Relaxed surfaces of NbWMn2 (Fm-3m)

Miller indices refer to the conventional cell with roughly a = 6.1 Å. A slab's termination, or an adsorbate's site, needn't be the most stable one. Unless it was free, the lattice is the bulk crystal's, which may come from another functional.

A (110) slab (14 Mn, 7 Nb and 7 W atoms), relaxed in r2SCAN:
28
Lattice="4.2602 0 0 0 6.0249 0 0 0 27.5606" pbc="T T F"
Nb 0 0 7.252
W 0 3.012 7.418
Mn 2.13 1.543 7.595
Mn 2.13 4.482 7.595
W 2.13 0 9.45
Mn 0 1.497 9.516
Nb 2.13 3.012 9.515
Mn 0 4.528 9.516
Nb 0 0 11.642
Mn 2.13 1.506 11.659
W 0 3.012 11.665
Mn 2.13 4.519 11.659
W 2.13 0 13.78
Mn 0 1.499 13.78
Nb 2.13 3.012 13.78
Mn 0 4.526 13.78
Nb 0 0 15.919
Mn 2.13 1.506 15.902
W 0 3.012 15.895
Mn 2.13 4.519 15.902
Mn 0 1.497 18.044
Nb 2.13 3.012 18.046
Mn 0 4.528 18.044
W 2.13 0 18.111
Mn 2.13 1.543 19.965
Mn 2.13 4.482 19.965
W 0 3.012 20.142
Nb 0 0 20.309

A (111) slab (8 Mn, 4 Nb and 4 W atoms), relaxed in r2SCAN with the first 6 atoms held:
16
Lattice="4.2602 0 0 -2.1301 3.6895 0 0 0 27.8242" pbc="T T F"
W 2.13 1.23 11.738
Mn 0 0 12.608
Nb 0 2.46 13.477
Mn 2.13 1.23 14.347
W 0 0 15.217
Mn 0 2.46 16.086
Mn 0 0 7.653
W 0 2.46 8.314
Mn 2.13 1.23 9.135
Nb 0 0 9.963
Mn 0 2.46 10.865
Nb 2.13 1.23 16.99
Mn 0 0 17.827
W 0 2.46 18.831
Mn 2.13 1.23 19.428
Nb 0 0 20.275

A (331) slab (32 Mn, 16 Nb and 16 W atoms), relaxed in r2SCAN:
64
Lattice="8.5204 0 0 2.1301 9.2849 0 0 0 25.8376" pbc="T T F"
Nb 2.128 9.249 7.508
Mn 4.076 7.787 8.014
Mn 8.706 7.782 8.011
W 2.136 6.33 8.157
W 6.39 6.282 8.228
Nb 2.136 3.387 8.646
Nb 6.387 3.371 8.631
Mn 4.277 4.923 8.629
Mn 8.499 4.907 8.619
Mn 8.522 1.877 9.226
Mn 4.256 1.948 9.296
W 2.164 0.506 9.39
W 6.355 0.509 9.387
Mn 6.391 8.279 9.806
Mn 2.13 8.31 9.872
Nb 4.244 6.857 10.17
Nb 8.538 6.863 10.164
Mn 2.128 5.351 10.515
Mn 6.394 5.366 10.48
W 4.264 3.883 10.794
W 8.519 3.903 10.793
Mn 2.108 2.481 11.165
Mn 6.413 2.485 11.166
Nb 4.253 0.973 11.498
Nb 8.528 0.975 11.517
Mn 4.249 8.812 11.893
Mn 8.533 8.815 11.887
W 6.385 7.345 12.232
W 2.134 7.328 12.271
Mn 4.258 5.871 12.592
Mn 8.522 5.861 12.579
Nb 2.131 4.387 12.917
Nb 6.39 4.409 12.92
Mn 4.262 2.925 13.245
Mn 8.519 2.935 13.259
W 2.135 1.451 13.605
W 6.386 1.468 13.566
Mn 6.402 9.269 13.945
Mn 10.638 9.266 13.951
Nb 4.267 7.823 14.34
Nb 8.513 7.822 14.321
Mn 2.107 6.312 14.671
Mn 6.413 6.315 14.673
W 4.256 4.913 15.043
W 8.522 4.893 15.045
Mn 6.393 3.445 15.323
Mn 2.126 3.43 15.358
Nb 4.277 1.939 15.667
Nb 8.503 1.934 15.674
Mn 2.129 0.517 16.032
Mn 6.39 0.486 15.966
W 6.356 8.291 16.447
Mn 4.264 6.848 16.542
W 2.166 8.288 16.451
Mn 8.519 6.919 16.611
Mn 4.243 3.873 17.209
Mn 8.542 3.89 17.218
Nb 2.133 5.425 17.206
Nb 6.384 5.409 17.192
W 2.131 2.514 17.61
W 6.385 2.467 17.681
Mn 4.445 1.01 17.823
Mn 8.335 1.015 17.827
Nb 8.522 8.832 18.329

A (211) slab (18 Mn, 9 Nb and 9 W atoms), relaxed in r2SCAN:
36
Lattice="4.2602 0 0 0 10.4353 0 0 0 24.6185" pbc="T T F"
Nb 0 0.067 7.441
W 0 5.232 7.586
Mn 0 7.792 7.628
Mn 0 2.579 7.66
Nb 2.13 7.007 8.469
W 2.13 1.76 8.563
Mn 2.13 4.442 8.664
Mn 2.13 9.689 8.7
Nb 0 3.442 9.841
W 0 8.668 9.797
Mn 0 0.83 9.867
Mn 0 6.072 9.85
Mn 2.13 2.592 11.09
W 2.13 5.224 11.06
Mn 2.13 7.802 11.056
Nb 2.13 10.426 11.067
W 0 1.739 12.309
Mn 0 4.35 12.307
Nb 0 6.957 12.309
Mn 0 9.563 12.311
Mn 2.13 0.886 13.528
Nb 2.13 3.488 13.551
Mn 2.13 6.112 13.562
W 2.13 8.69 13.559
Nb 0 0.036 14.777
Mn 0 2.649 14.752
W 0 5.246 14.821
Mn 0 7.842 14.768
Mn 2.13 4.225 15.919
Mn 2.13 9.472 15.954
W 2.13 1.719 16.055
Nb 2.13 6.907 16.15
Mn 0 0.899 16.958
Mn 0 6.122 16.99
W 0 8.682 17.033
Nb 0 3.412 17.178
